Relaxed structures from a DFT study of N on C's site at the Si core of the basal 30° Shockley partial in SiC (P63mc)

They can include metastable forms and reference structures, such as a clean host or a free molecule. Learned potentials proposed many of the starting structures, and made any amorphous part.

The defect in the dipole's cell (C447NSi448, net moment 1 μB), relaxed in r2SCAN:
896
Lattice="19.1785 -20.1684 -0.681 18.2296 20.1684 0.7312 0 0 12.3107" pbc="T T T"
Si 11.868 0.265 0.046
Si 20.817 -2.2 0.135
C 15.396 -0.33 0.088
C 17.269 -17.957 0.188
Si 20.835 -17.331 0.192
C 20.888 -15.441 0.248
C 20.897 -5.352 0.244
Si 19.105 -4.729 0.231
C 19.053 -2.833 0.16
C 24.435 -2.798 0.188
Si 15.491 -2.219 0.194
Si 26.206 -2.132 0.192
C 15.553 -15.434 0.288
Si 19.115 -14.81 0.26
C 19.143 -12.913 0.295
C 24.503 -12.925 0.316
Si 15.588 -12.29 0.33
Si 20.927 -12.29 0.294
C 15.593 -10.404 0.328
C 20.933 -10.397 0.304
Si 17.37 -9.773 0.305
Si 22.714 -9.763 0.325
C 17.362 -7.879 0.286
C 22.707 -7.86 0.318
Si 15.582 -7.262 0.3
Si 20.918 -7.245 0.285
C 15.562 -5.376 0.273
Si 13.781 -4.756 0.313
Si 24.472 -4.696 0.279
C 13.742 -2.863 0.276
Si 10.249 -2.318 0.336
C 13.808 -12.906 0.37
C 10.258 -10.393 0.43
C 26.289 -10.401 0.384
Si 12.038 -9.776 0.379
Si 28.071 -9.769 0.45
C 12.033 -7.894 0.358
Si 10.253 -7.286 0.418
Si 26.285 -7.211 0.393
C 10.249 -5.414 0.422
C 26.282 -5.293 0.36
C 28.067 -7.853 0.476
Si 8.478 -4.785 0.495
Si 29.896 -4.703 0.54
C 8.486 -2.907 0.534
C 31.672 -5.347 0.594
C 29.94 -2.788 0.602
Si 4.997 -2.22 0.647
Si 8.665 0.249 0.59
C 3.218 -2.845 0.662
Si 31.762 -2.196 0.685
C 5.072 -0.327 0.745
C 31.866 -0.302 0.846
Si 3.323 0.315 0.772
Si 35.421 0.326 0.833
Si 30.153 0.355 0.883
C 3.425 2.203 0.869
Si 7.049 2.788 0.934
C 8.847 2.115 0.987
C 30.195 2.226 1.038
Si 33.744 2.848 0.959
C 7.091 4.686 0.995
Si 5.303 5.338 0.963
Si 7.112 7.86 1.041
Si 28.482 2.974 1.145
Si 10.698 5.296 1.121
Si 32.022 5.373 1.074
C 10.691 7.213 1.124
C 28.491 4.823 1.168
Si 26.711 5.418 1.244
C 26.71 7.294 1.236
Si 12.472 7.852 1.205
Si 28.49 7.903 1.177
C 12.465 9.755 1.215
Si 24.927 10.399 1.229
C 24.928 12.279 1.224
Si 12.472 12.922 1.245
C 25 2.251 1.32
C 12.498 4.684 1.258
C 23.183 4.751 1.325
Si 16.077 5.349 1.328
Si 21.404 5.372 1.345
C 16.053 7.246 1.284
C 21.385 7.264 1.311
Si 17.828 7.876 1.305
Si 23.155 7.895 1.287
C 17.818 9.765 1.292
C 23.15 9.775 1.267
Si 14.249 10.389 1.26
Si 19.597 10.399 1.292
C 14.252 12.292 1.28
C 19.603 12.292 1.298
Si 17.828 12.915 1.306
Si 23.158 12.909 1.269
C 17.852 14.804 1.337
C 23.173 14.791 1.299
Si 16.082 15.438 1.335
Si 21.409 15.432 1.335
Si 25.071 0.356 1.438
C 14.341 2.19 1.422
C 19.707 2.216 1.43
Si 12.523 2.786 1.353
Si 17.917 2.837 1.428
Si 23.222 2.866 1.376
C 17.866 4.726 1.359
C 16.13 17.333 1.395
Si 17.923 17.966 1.413
C 23.348 -0.298 1.534
Si 19.806 0.321 1.537
C 18 19.859 1.491
C 18.06 -0.322 1.576
Si 14.452 0.298 1.601
C 19.93 -17.958 1.716
Si 18.167 -17.327 1.736
C 16.394 -2.846 1.733
C 21.732 -2.822 1.697
Si 18.15 -2.21 1.688
Si 23.5 -2.183 1.692
C 12.663 -0.352 1.694
C 18.217 -15.438 1.794
Si 16.449 -14.806 1.826
Si 21.793 -14.816 1.797
C 21.821 -12.915 1.831
Si 18.255 -12.291 1.839
C 18.261 -10.401 1.842
Si 20.039 -9.768 1.84
C 14.695 -7.881 1.849
C 20.031 -7.871 1.826
Si 18.247 -7.253 1.818
C 18.226 -5.364 1.782
C 23.582 -5.333 1.82
Si 16.441 -4.74 1.794
Si 21.781 -4.718 1.777
C 27.215 -2.701 1.821
Si 12.828 -2.234 1.808
C 16.474 -12.913 1.86
Si 12.927 -12.277 1.919
Si 23.607 -12.294 1.852
C 12.928 -10.399 1.909
C 23.611 -10.395 1.87
Si 14.704 -9.772 1.87
Si 25.394 -9.76 1.914
C 25.388 -7.846 1.92
Si 12.913 -7.267 1.885
Si 23.597 -7.231 1.862
C 12.894 -5.38 1.868
Si 11.113 -4.758 1.944
Si 27.192 -4.658 1.904
Si 9.365 -9.776 1.977
C 9.362 -7.9 1.963
Si 7.589 -7.276 2.022
Si 28.966 -7.227 2.032
C 7.597 -5.401 2.045
C 28.975 -5.313 2.048
C 11.067 -2.832 1.95
Si 5.838 -4.75 2.104
Si 7.664 -2.258 2.115
Si 29.047 -2.19 2.133
Si 32.583 -4.724 2.156
C 5.875 -2.856 2.161
C 32.632 -2.826 2.223
Si 2.347 -2.207 2.212
C 7.825 -0.367 2.193
Si 34.435 -2.2 2.262
C 2.417 -0.313 2.289
Si 0.665 0.322 2.311
Si 6.023 0.289 2.274
Si 27.638 0.546 2.336
N 29.278 -0.28 2.447
C 34.517 -0.306 2.36
Si 32.768 0.338 2.396
C 6.125 2.175 2.441
Si 4.343 2.82 2.426
C 32.845 2.22 2.494
C 4.395 4.714 2.486
Si 9.78 2.727 2.617
Si 31.1 2.865 2.569
C 9.792 4.646 2.624
C 31.126 4.748 2.618
Si 8 5.309 2.558
C 8.009 7.223 2.585
C 27.631 2.348 2.711
Si 29.373 5.417 2.699
C 29.378 7.293 2.708
Si 9.793 7.849 2.653
C 9.788 9.757 2.679
Si 11.569 10.392 2.744
Si 25.852 2.911 2.832
C 25.832 4.782 2.802
Si 13.395 5.329 2.799
Si 24.056 5.394 2.848
C 13.376 7.231 2.76
C 24.046 7.278 2.823
Si 15.154 7.866 2.81
Si 20.494 7.884 2.847
Si 25.819 7.902 2.78
C 15.144 9.76 2.806
C 20.486 9.77 2.83
C 25.816 9.775 2.76
Si 16.926 10.394 2.828
Si 22.262 10.402 2.81
C 11.569 12.303 2.77
C 16.931 12.291 2.841
C 22.267 12.29 2.811
Si 15.153 12.915 2.828
Si 20.495 12.915 2.838
C 11.607 2.136 2.895
C 22.357 2.229 2.933
C 15.191 4.714 2.867
C 20.528 4.735 2.896
Si 18.745 5.361 2.891
C 18.722 7.255 2.851
C 15.177 14.808 2.859
C 20.516 14.801 2.868
Si 18.749 15.436 2.885
C 18.793 17.33 2.942
C 26.08 -0.251 3.001
C 17.038 2.206 2.976
Si 15.239 2.824 2.95
Si 20.576 2.848 2.955
C 15.404 -0.335 3.132
C 20.701 -0.312 3.095
Si 17.149 0.31 3.09
Si 22.445 0.337 3.051
C 19.051 -2.834 3.241
Si 20.814 -2.199 3.215
C 17.269 -17.956 3.265
Si 20.836 -17.332 3.267
C 20.889 -15.441 3.326
Si 19.115 -14.81 3.338
C 15.563 -5.376 3.347
C 20.896 -5.353 3.323
Si 19.104 -4.729 3.31
C 13.743 -2.867 3.333
C 24.451 -2.787 3.263
Si 15.491 -2.223 3.259
Si 26.233 -2.123 3.292
Si 11.791 0.255 3.295
C 15.554 -15.433 3.364
C 13.809 -12.905 3.447
C 19.143 -12.913 3.373
C 24.501 -12.922 3.393
Si 15.588 -12.289 3.406
Si 20.927 -12.291 3.372
C 15.593 -10.404 3.403
C 20.933 -10.397 3.382
Si 17.37 -9.773 3.381
Si 22.714 -9.764 3.402
C 12.033 -7.894 3.435
C 17.362 -7.879 3.362
C 22.706 -7.861 3.396
Si 15.583 -7.262 3.378
Si 20.918 -7.245 3.363
C 26.284 -5.295 3.434
Si 13.783 -4.758 3.385
Si 24.478 -4.691 3.357
C 10.257 -10.391 3.508
C 26.289 -10.401 3.462
Si 12.038 -9.775 3.455
Si 28.071 -9.769 3.528
Si 10.253 -7.287 3.487
Si 26.285 -7.213 3.468
C 10.247 -5.417 3.492
C 28.067 -7.853 3.552
Si 8.476 -4.791 3.584
Si 29.891 -4.697 3.62
C 8.473 -2.917 3.644
Si 10.228 -2.316 3.597
C 31.668 -5.343 3.672
C 3.219 -2.844 3.734
C 29.926 -2.776 3.68
Si 4.998 -2.22 3.717
Si 31.753 -2.188 3.767
C 5.081 -0.326 3.788
Si 3.327 0.314 3.83
Si 8.592 0.263 3.839
C 31.84 -0.295 3.914
Si 35.423 0.326 3.91
C 3.427 2.203 3.944
Si 30.115 0.369 4.021
Si 7.035 2.803 4.02
Si 33.744 2.85 4.038
Si 5.3 5.342 4.042
C 8.812 2.139 4.083
C 30.2 2.236 4.103
C 7.083 4.696 4.074
Si 7.112 7.86 4.119
C 10.218 -0.507 4.159
Si 28.474 2.932 4.237
C 28.486 4.8 4.247
Si 10.699 5.297 4.195
Si 32.023 5.374 4.151
C 10.691 7.213 4.2
C 12.503 4.689 4.329
Si 26.713 5.414 4.324
C 26.711 7.292 4.313
Si 12.473 7.852 4.283
Si 28.489 7.905 4.254
C 12.465 9.755 4.292
C 23.15 9.775 4.344
Si 14.248 10.39 4.338
Si 24.927 10.4 4.306
C 24.929 12.281 4.3
Si 12.471 12.924 4.324
Si 23.158 12.909 4.345
C 24.999 2.259 4.394
Si 12.537 2.796 4.424
C 17.864 4.725 4.438
C 23.182 4.752 4.402
Si 16.076 5.348 4.406
Si 21.404 5.373 4.422
C 16.052 7.245 4.361
C 21.385 7.264 4.388
Si 17.828 7.876 4.382
Si 23.155 7.896 4.363
C 17.818 9.765 4.37
Si 19.597 10.399 4.37
C 14.251 12.293 4.357
C 19.603 12.292 4.376
Si 17.827 12.915 4.384
C 17.852 14.804 4.415
C 23.173 14.792 4.372
Si 16.082 15.438 4.413
Si 21.409 15.432 4.41
Si 25.115 0.371 4.507
C 14.358 2.191 4.494
C 19.704 2.215 4.509
Si 17.914 2.835 4.506
Si 23.223 2.867 4.45
C 16.131 17.333 4.473
Si 17.923 17.966 4.491
C 23.367 -0.289 4.588
Si 19.796 0.32 4.616
C 18 19.859 4.569
C 18.042 -0.32 4.657
Si 14.537 0.297 4.663
C 19.933 -17.959 4.793
Si 18.167 -17.328 4.814
C 16.384 -2.843 4.812
C 21.735 -2.82 4.771
Si 18.143 -2.209 4.766
Si 23.505 -2.174 4.765
C 12.848 -0.367 4.751
C 18.217 -15.439 4.871
Si 16.449 -14.807 4.904
Si 21.79 -14.812 4.875
C 16.473 -12.912 4.938
C 21.819 -12.913 4.909
Si 18.254 -12.291 4.916
Si 23.607 -12.294 4.931
C 18.26 -10.401 4.92
C 23.611 -10.395 4.948
Si 14.708 -9.778 4.947
Si 20.039 -9.769 4.918
C 14.706 -7.894 4.926
C 20.03 -7.871 4.904
Si 18.246 -7.253 4.896
Si 23.597 -7.231 4.938
C 12.928 -5.419 4.945
C 18.222 -5.364 4.86
C 23.584 -5.334 4.894
Si 16.436 -4.738 4.872
Si 21.783 -4.717 4.853
C 27.194 -2.733 4.9
Si 12.873 -2.261 4.881
Si 12.927 -12.276 4.996
C 12.929 -10.397 4.987
Si 25.394 -9.76 4.991
C 9.365 -7.892 5.042
C 25.389 -7.845 4.997
Si 12.93 -7.287 4.963
Si 11.153 -4.838 5.018
Si 27.186 -4.661 4.984
C 11.167 -3.009 5.02
Si 9.366 -9.772 5.055
Si 7.588 -7.278 5.101
Si 28.966 -7.225 5.109
C 7.589 -5.406 5.125
C 28.974 -5.315 5.125
Si 5.828 -4.756 5.182
Si 32.583 -4.723 5.234
C 5.842 -2.87 5.24
Si 7.601 -2.25 5.197
Si 29.012 -2.15 5.224
C 32.631 -2.826 5.297
Si 2.353 -2.207 5.29
Si 34.433 -2.199 5.337
C 7.614 -0.357 5.293
C 2.435 -0.313 5.365
C 34.517 -0.306 5.43
Si 0.673 0.321 5.388
Si 5.927 0.305 5.365
C 29.144 -0.262 5.484
Si 32.768 0.338 5.467
C 6.101 2.189 5.521
Si 4.332 2.832 5.506
C 32.845 2.221 5.569
Si 31.099 2.865 5.644
C 4.389 4.722 5.564
Si 8.002 5.31 5.635
Si 9.798 2.74 5.684
C 9.797 4.654 5.701
C 31.126 4.749 5.693
C 8.009 7.223 5.663
Si 9.793 7.848 5.73
C 27.588 2.373 5.782
Si 29.374 5.419 5.768
C 13.374 7.229 5.839
C 29.379 7.295 5.782
C 9.788 9.757 5.756
C 25.817 9.778 5.838
Si 11.569 10.392 5.822
C 11.569 12.302 5.847
C 10.244 -0.515 5.898
Si 25.835 2.932 5.905
C 15.19 4.713 5.948
C 25.821 4.797 5.881
Si 13.393 5.325 5.88
Si 24.05 5.401 5.926
C 18.722 7.255 5.928
C 24.042 7.283 5.901
Si 15.154 7.865 5.888
Si 20.494 7.884 5.925
Si 25.819 7.904 5.857
C 15.143 9.759 5.883
C 20.486 9.77 5.907
Si 16.925 10.394 5.906
Si 22.263 10.403 5.888
C 16.931 12.291 5.918
C 22.268 12.291 5.888
Si 15.153 12.915 5.906
Si 20.496 12.916 5.915
C 15.177 14.808 5.936
C 20.517 14.802 5.945
C 11.638 2.154 5.954
C 22.36 2.229 6.01
Si 15.235 2.823 6.031
Si 20.578 2.847 6.032
C 20.529 4.735 5.972
Si 18.746 5.361 5.968
Si 18.75 15.437 5.963
C 18.796 17.331 6.019
C 25.946 -0.287 6.052
Si 22.457 0.336 6.117
Si 27.581 0.559 6.145
C 17.036 2.206 6.058
C 15.396 -0.33 6.243
C 20.709 -0.312 6.167
Si 11.868 0.265 6.201
Si 17.145 0.311 6.188
C 17.267 -17.957 6.343
Si 20.834 -17.331 6.347
C 19.053 -2.834 6.315
C 24.431 -2.801 6.343
Si 15.491 -2.219 6.35
Si 20.817 -2.2 6.29
C 15.552 -15.435 6.442
C 20.888 -15.441 6.404
Si 19.115 -14.81 6.416
Si 20.927 -12.291 6.45
C 17.362 -7.879 6.442
Si 20.918 -7.245 6.44
C 15.562 -5.376 6.428
C 20.897 -5.353 6.399
Si 19.105 -4.729 6.386
Si 24.472 -4.698 6.435
C 13.742 -2.863 6.432
Si 26.204 -2.139 6.357
C 13.807 -12.905 6.525
C 19.143 -12.913 6.45
C 24.503 -12.925 6.471
Si 15.588 -12.29 6.485
C 15.593 -10.404 6.483
C 20.933 -10.397 6.46
C 26.289 -10.401 6.54
Si 12.038 -9.776 6.534
Si 17.37 -9.773 6.46
Si 22.714 -9.763 6.48
C 12.033 -7.894 6.513
C 22.707 -7.86 6.473
Si 15.582 -7.262 6.456
Si 26.284 -7.213 6.547
C 26.28 -5.299 6.515
Si 13.781 -4.756 6.468
Si 10.249 -2.318 6.492
C 10.258 -10.392 6.585
Si 28.071 -9.768 6.605
C 28.067 -7.853 6.63
Si 10.253 -7.286 6.574
C 10.249 -5.414 6.577
C 31.672 -5.349 6.749
Si 8.478 -4.785 6.651
Si 29.895 -4.699 6.696
C 8.486 -2.907 6.689
Si 8.665 0.249 6.745
C 3.218 -2.845 6.818
C 29.936 -2.798 6.752
Si 4.997 -2.22 6.803
Si 31.752 -2.19 6.841
C 5.072 -0.327 6.9
Si 3.323 0.315 6.928
C 31.872 -0.297 6.985
Si 35.417 0.326 6.987
C 3.424 2.203 7.025
Si 30.141 0.352 7.061
C 8.847 2.115 7.142
Si 7.049 2.788 7.09
Si 33.741 2.847 7.115
C 7.091 4.686 7.15
Si 5.303 5.338 7.119
C 30.198 2.242 7.179
Si 32.02 5.373 7.229
Si 7.112 7.86 7.197
Si 28.48 2.975 7.301
C 28.489 4.827 7.322
Si 10.698 5.296 7.276
C 10.691 7.213 7.279
Si 28.489 7.903 7.332
C 12.498 4.684 7.413
Si 26.71 5.421 7.4
C 16.053 7.246 7.439
C 26.709 7.297 7.391
Si 12.472 7.852 7.361
Si 23.154 7.897 7.442
C 12.465 9.755 7.37
C 17.818 9.765 7.447
C 23.15 9.776 7.422
Si 14.249 10.39 7.416
Si 19.597 10.399 7.447
Si 24.927 10.399 7.385
C 14.252 12.291 7.435
C 24.928 12.28 7.379
Si 12.473 12.923 7.401
Si 23.158 12.909 7.425
C 24.997 2.252 7.474
Si 12.524 2.786 7.508
Si 23.222 2.866 7.53
C 17.866 4.726 7.515
C 23.181 4.752 7.481
Si 16.077 5.349 7.483
Si 21.403 5.373 7.5
C 21.384 7.264 7.466
Si 17.828 7.876 7.46
C 19.603 12.292 7.454
Si 17.827 12.915 7.462
C 17.851 14.805 7.492
C 23.173 14.791 7.455
Si 16.081 15.439 7.49
Si 21.409 15.432 7.49
C 16.128 17.334 7.55
Si 25.07 0.354 7.597
C 14.341 2.19 7.578
C 19.707 2.216 7.585
Si 17.917 2.837 7.583
Si 17.921 17.966 7.567
C 17.997 19.859 7.644
C 18.061 -0.322 7.732
C 23.342 -0.298 7.685
Si 19.807 0.321 7.692
Si 18.15 -2.21 7.843
Si 23.498 -2.182 7.847
C 12.663 -0.352 7.849
Si 14.452 0.298 7.756
C 19.929 -17.959 7.871
Si 18.166 -17.328 7.891
C 18.216 -15.439 7.949
C 18.226 -5.365 7.937
Si 16.441 -4.74 7.949
Si 21.781 -4.719 7.932
C 16.394 -2.846 7.889
C 21.73 -2.823 7.852
Si 16.448 -14.807 7.982
Si 21.793 -14.816 7.952
C 16.473 -12.914 8.016
C 21.821 -12.915 7.987
Si 18.254 -12.291 7.994
Si 23.607 -12.294 8.008
C 18.261 -10.401 7.997
C 23.611 -10.395 8.025
Si 14.703 -9.773 8.025
Si 20.039 -9.768 7.995
C 14.695 -7.882 8.004
C 20.031 -7.871 7.981
Si 12.913 -7.267 8.04
Si 18.248 -7.254 7.973
Si 23.597 -7.231 8.017
C 12.894 -5.38 8.023
C 23.582 -5.334 7.976
C 27.206 -2.722 7.972
Si 12.828 -2.234 7.963
Si 12.926 -12.277 8.075
C 12.928 -10.399 8.065
Si 9.365 -9.775 8.133
Si 25.394 -9.761 8.069
C 9.362 -7.9 8.118
C 25.388 -7.847 8.076
Si 11.113 -4.758 8.099
Si 27.19 -4.656 8.059
C 11.067 -2.832 8.105
Si 7.589 -7.277 8.178
Si 28.966 -7.225 8.187
C 7.597 -5.401 8.2
C 28.975 -5.317 8.204
Si 5.837 -4.75 8.259
Si 32.582 -4.723 8.311
C 5.875 -2.856 8.316
Si 7.664 -2.258 8.271
Si 29.049 -2.16 8.295
C 7.825 -0.367 8.348
C 32.629 -2.825 8.377
Si 2.346 -2.206 8.367
Si 34.431 -2.199 8.416
C 2.416 -0.313 8.444
Si 6.023 0.289 8.429
C 34.516 -0.306 8.515
Si 0.663 0.322 8.466
Si 27.633 0.551 8.502
C 29.271 -0.295 8.605
Si 32.762 0.333 8.552
C 6.125 2.176 8.596
C 32.842 2.219 8.649
Si 4.342 2.82 8.581
C 4.395 4.714 8.641
Si 31.094 2.862 8.722
Si 8 5.309 8.713
C 8.009 7.223 8.741
Si 9.78 2.727 8.772
C 9.792 4.646 8.78
C 31.124 4.748 8.773
Si 9.793 7.849 8.808
C 9.787 9.757 8.834
C 27.618 2.367 8.863
Si 29.372 5.416 8.854
C 13.376 7.231 8.915
C 29.378 7.293 8.863
Si 25.818 7.903 8.936
C 25.816 9.776 8.916
Si 11.569 10.392 8.9
C 11.569 12.301 8.925
Si 25.851 2.92 8.983
C 15.192 4.714 9.023
C 25.826 4.791 8.957
Si 13.395 5.329 8.954
Si 18.745 5.361 9.046
Si 24.054 5.397 9.003
C 18.721 7.255 9.006
C 24.044 7.281 8.979
Si 15.154 7.866 8.966
Si 20.494 7.884 9.003
C 15.144 9.759 8.961
C 20.486 9.77 8.985
Si 16.926 10.394 8.983
Si 22.262 10.402 8.966
C 16.931 12.291 8.996
C 22.267 12.29 8.966
Si 15.153 12.915 8.984
Si 20.495 12.915 8.993
C 15.177 14.808 9.014
C 20.515 14.801 9.023
Si 18.748 15.436 9.04
C 26.055 -0.247 9.15
C 11.607 2.136 9.05
C 17.039 2.206 9.132
C 22.357 2.23 9.089
Si 15.239 2.824 9.105
Si 20.576 2.848 9.11
C 20.527 4.736 9.051
C 18.792 17.33 9.096
Si 17.15 0.311 9.245
Si 22.445 0.336 9.205
C 15.405 -0.334 9.288
C 20.701 -0.312 9.251
C 17.268 -17.957 9.421
Si 20.836 -17.332 9.423
C 19.051 -2.834 9.396
C 24.448 -2.787 9.419
Si 15.492 -2.223 9.415
Si 20.814 -2.199 9.371
Si 26.233 -2.117 9.434
Si 11.791 0.255 9.45
C 15.553 -15.435 9.521
C 20.889 -15.441 9.481
Si 19.115 -14.81 9.493
C 19.143 -12.913 9.528
C 24.501 -12.922 9.549
Si 20.927 -12.291 9.527
C 20.933 -10.397 9.537
Si 17.37 -9.773 9.537
C 17.362 -7.879 9.518
Si 15.583 -7.262 9.533
Si 20.918 -7.245 9.519
C 15.563 -5.376 9.503
C 20.896 -5.353 9.478
Si 13.783 -4.758 9.54
Si 19.104 -4.729 9.465
Si 24.478 -4.69 9.512
C 13.743 -2.867 9.488
C 13.807 -12.907 9.604
Si 15.588 -12.29 9.562
C 15.593 -10.405 9.558
C 26.289 -10.401 9.618
Si 12.038 -9.776 9.61
Si 22.714 -9.764 9.558
C 12.033 -7.894 9.591
C 22.706 -7.861 9.552
Si 10.253 -7.287 9.642
Si 26.285 -7.212 9.624
C 10.247 -5.417 9.648
C 26.283 -5.298 9.59
C 10.257 -10.391 9.663
Si 28.071 -9.768 9.683
C 28.068 -7.853 9.708
Si 8.476 -4.791 9.739
C 31.672 -5.351 9.827
Si 29.895 -4.702 9.777
C 8.473 -2.917 9.8
C 29.936 -2.804 9.844
Si 10.228 -2.316 9.752
C 3.218 -2.844 9.889
Si 4.998 -2.22 9.872
Si 31.75 -2.187 9.924
C 5.08 -0.326 9.944
Si 3.326 0.314 9.985
Si 8.592 0.263 9.994
C 31.859 -0.296 10.085
Si 35.42 0.325 10.066
C 3.427 2.203 10.099
Si 30.11 0.355 10.152
C 8.812 2.139 10.238
Si 7.035 2.803 10.175
Si 33.741 2.847 10.192
C 7.083 4.696 10.229
Si 5.3 5.343 10.197
C 10.218 -0.506 10.314
C 30.203 2.237 10.266
Si 32.021 5.37 10.306
Si 7.112 7.86 10.274
Si 28.476 2.927 10.386
C 28.485 4.799 10.404
Si 10.699 5.297 10.351
C 10.691 7.213 10.355
Si 12.473 7.852 10.438
Si 28.489 7.905 10.41
C 12.465 9.754 10.448
C 24.998 2.262 10.549
C 12.504 4.689 10.484
Si 26.713 5.414 10.477
C 16.052 7.245 10.517
C 21.384 7.265 10.544
C 26.71 7.293 10.468
Si 17.828 7.876 10.538
Si 23.154 7.897 10.519
C 17.818 9.765 10.525
C 23.15 9.776 10.5
Si 14.249 10.389 10.493
Si 19.597 10.399 10.525
Si 24.927 10.4 10.462
C 14.253 12.291 10.513
C 19.603 12.292 10.532
C 24.929 12.281 10.456
Si 12.473 12.922 10.478
Si 17.828 12.915 10.54
Si 23.158 12.909 10.5
C 23.173 14.792 10.527
C 14.358 2.191 10.65
Si 12.537 2.796 10.58
Si 23.223 2.868 10.605
C 17.865 4.725 10.593
C 23.182 4.753 10.558
Si 16.076 5.348 10.561
Si 21.404 5.374 10.577
C 17.852 14.804 10.57
Si 16.082 15.438 10.568
Si 21.409 15.432 10.565
C 16.13 17.333 10.628
Si 17.922 17.966 10.646
C 23.366 -0.289 10.747
Si 25.112 0.374 10.654
C 19.704 2.215 10.665
Si 17.915 2.835 10.662
C 17.999 19.859 10.726
C 18.043 -0.32 10.813
Si 14.537 0.297 10.818
Si 19.797 0.32 10.772
C 19.933 -17.959 10.949
C 21.735 -2.82 10.928
Si 18.143 -2.209 10.921
Si 23.505 -2.174 10.918
C 12.848 -0.367 10.906
Si 18.167 -17.329 10.969
C 18.217 -15.439 11.027
Si 21.79 -14.812 11.031
C 18.222 -5.364 11.015
Si 16.436 -4.738 11.028
Si 21.783 -4.717 11.009
C 16.384 -2.843 10.968
Si 12.873 -2.261 11.037
Si 16.449 -14.807 11.059
C 16.473 -12.913 11.093
C 21.82 -12.913 11.065
Si 18.254 -12.291 11.072
Si 23.607 -12.294 11.086
C 12.929 -10.398 11.142
C 18.26 -10.401 11.075
C 23.611 -10.394 11.103
Si 14.708 -9.778 11.103
Si 20.039 -9.769 11.073
Si 25.394 -9.76 11.147
C 14.706 -7.894 11.082
C 20.03 -7.871 11.059
Si 12.93 -7.287 11.118
Si 18.246 -7.253 11.051
Si 23.597 -7.231 11.093
C 12.928 -5.419 11.101
C 23.584 -5.333 11.051
Si 27.188 -4.658 11.136
C 27.198 -2.729 11.053
Si 12.927 -12.276 11.151
Si 9.366 -9.772 11.211
C 9.365 -7.892 11.197
C 25.389 -7.844 11.154
Si 11.153 -4.838 11.173
C 11.167 -3.009 11.175
Si 7.588 -7.278 11.257
Si 28.966 -7.226 11.265
C 7.589 -5.406 11.28
C 28.974 -5.317 11.284
Si 5.828 -4.756 11.337
Si 32.584 -4.725 11.387
C 5.842 -2.87 11.396
Si 7.601 -2.25 11.352
Si 2.353 -2.207 11.445
Si 29.02 -2.153 11.367
C 7.614 -0.357 11.448
C 32.635 -2.829 11.454
Si 34.435 -2.2 11.494
C 2.436 -0.313 11.521
Si 0.673 0.321 11.544
Si 5.927 0.305 11.52
C 34.52 -0.307 11.594
Si 32.772 0.334 11.621
C 29.167 -0.27 11.678
C 6.101 2.189 11.677
C 32.846 2.218 11.729
Si 4.332 2.832 11.661
C 4.389 4.722 11.719
Si 9.798 2.74 11.84
Si 31.098 2.859 11.794
Si 8.002 5.31 11.79
C 8.009 7.223 11.819
C 27.592 2.365 11.941
C 9.797 4.654 11.856
C 31.125 4.744 11.854
Si 29.373 5.417 11.922
C 29.379 7.293 11.938
Si 9.793 7.848 11.886
C 9.788 9.757 11.912
C 25.822 4.795 12.037
Si 13.393 5.325 12.035
C 13.374 7.229 11.994
Si 15.154 7.865 12.044
Si 25.819 7.903 12.012
C 15.143 9.759 12.039
C 25.817 9.778 11.993
Si 11.57 10.392 11.977
Si 22.263 10.402 12.043
C 11.569 12.301 12.003
C 22.268 12.291 12.044
C 10.244 -0.515 12.053
C 11.638 2.154 12.11
Si 25.837 2.929 12.058
C 15.19 4.713 12.104
C 20.529 4.735 12.128
Si 18.746 5.361 12.124
Si 24.051 5.4 12.081
C 18.722 7.255 12.084
C 24.043 7.283 12.056
Si 20.494 7.884 12.08
C 20.486 9.77 12.063
Si 16.926 10.394 12.061
C 16.931 12.29 12.074
Si 15.153 12.914 12.061
Si 20.496 12.916 12.071
C 15.178 14.807 12.092
C 20.517 14.802 12.101
Si 18.75 15.437 12.118
C 25.954 -0.279 12.208
C 17.036 2.206 12.214
C 22.361 2.23 12.166
Si 15.235 2.823 12.186
Si 20.578 2.848 12.187
C 18.796 17.331 12.174
C 20.71 -0.311 12.325
Si 17.145 0.311 12.343
Si 22.458 0.337 12.272
Si 27.598 0.549 12.293
